Relaxed point defects in Mo7P6O24 (P-1)

Each is one defect in a periodic cell, named by the atoms that it adds and removes. Nearby atoms may have rearranged, and its site needn't be the most stable one. Unless it was free, the lattice is the bulk crystal's, which may come from another functional.

One Mo vacancy (Mo13O48P12, net moment 4 μB), relaxed in r2SCAN+U:
73
Lattice="-4.1256 6.7614 5.6503 7.3472 -2.7516 5.9367 20.3454 3.5285 11.6922" pbc="T T T"
Mo 0.004 0.02 0.033
O -0.527 1.51 1.534
Mo 3.185 -0.025 2.257
O 1.756 1.395 2.537
O 5.035 0.643 3.38
O 0.02 2.87 3.587
O 5.692 -1.511 4.713
P 5.71 0.062 4.663
O 7.149 0.486 4.693
Mo 8.504 1.75 5.589
O 4.902 0.616 5.882
Mo 3.288 2.108 6.116
O 1.534 3.372 6.2
P 1.406 4.925 6.281
O 4.665 3.389 6.938
P 6.109 3.801 6.981
O 8.326 0.792 7.375
O 0.494 5.166 7.542
O 11.727 0.929 8.05
P 7.948 -0.405 8.223
O 6.858 3.311 8.195
O 10.047 2.437 9.11
P 11.183 1.501 9.4
Mo 8.538 3.831 9.381
Mo 14.393 1.491 9.765
O 7.175 5.451 9.786
O 12.332 2.35 10.093
O 10.868 0.281 10.226
O 10.121 5 10.462
O 13.47 4.848 10.897
O 4.902 5.095 10.901
O 7.991 2.749 11.047
P 6.263 5.708 11.035
O 16.495 2.455 11.066
O 6.15 7.267 11.087
Mo 11.787 3.809 11.65
O 9.314 7.136 11.596
O 14.22 0.475 11.653
O 17.41 0.373 12.216
O 7.058 5.177 12.237
P 17.275 1.927 12.277
O 15.586 4.922 12.287
O 18.625 2.567 12.438
O 10.125 2.785 12.417
O 13.437 2.647 12.794
O 12.667 7.327 13.048
O 11.2 5.272 13.201
O 16.366 2.194 13.519
Mo 9.146 6.134 13.513
Mo 17.792 5.899 13.606
Mo 14.958 3.767 13.908
P 12.351 6.128 13.886
O 13.481 5.175 14.175
O 16.795 4.385 15.038
P 15.587 8.035 15.125
O 11.822 6.699 15.244
O 23.114 2.465 15.784
O 15.221 6.764 15.879
P 17.484 3.822 16.315
O 18.915 4.252 16.347
P 22.176 2.73 17.016
O 22.063 4.279 17.094
Mo 20.266 5.585 17.18
O 18.728 6.992 17.484
Mo 15.06 5.886 17.709
O 16.429 7.129 18.594
P 17.886 7.538 18.613
O 17.858 9.129 18.601
O 23.594 4.729 19.743
O 18.498 7.007 19.976
O 21.724 6.11 20.646
Mo 20.365 7.607 21.012
O 23.923 6.152 21.84
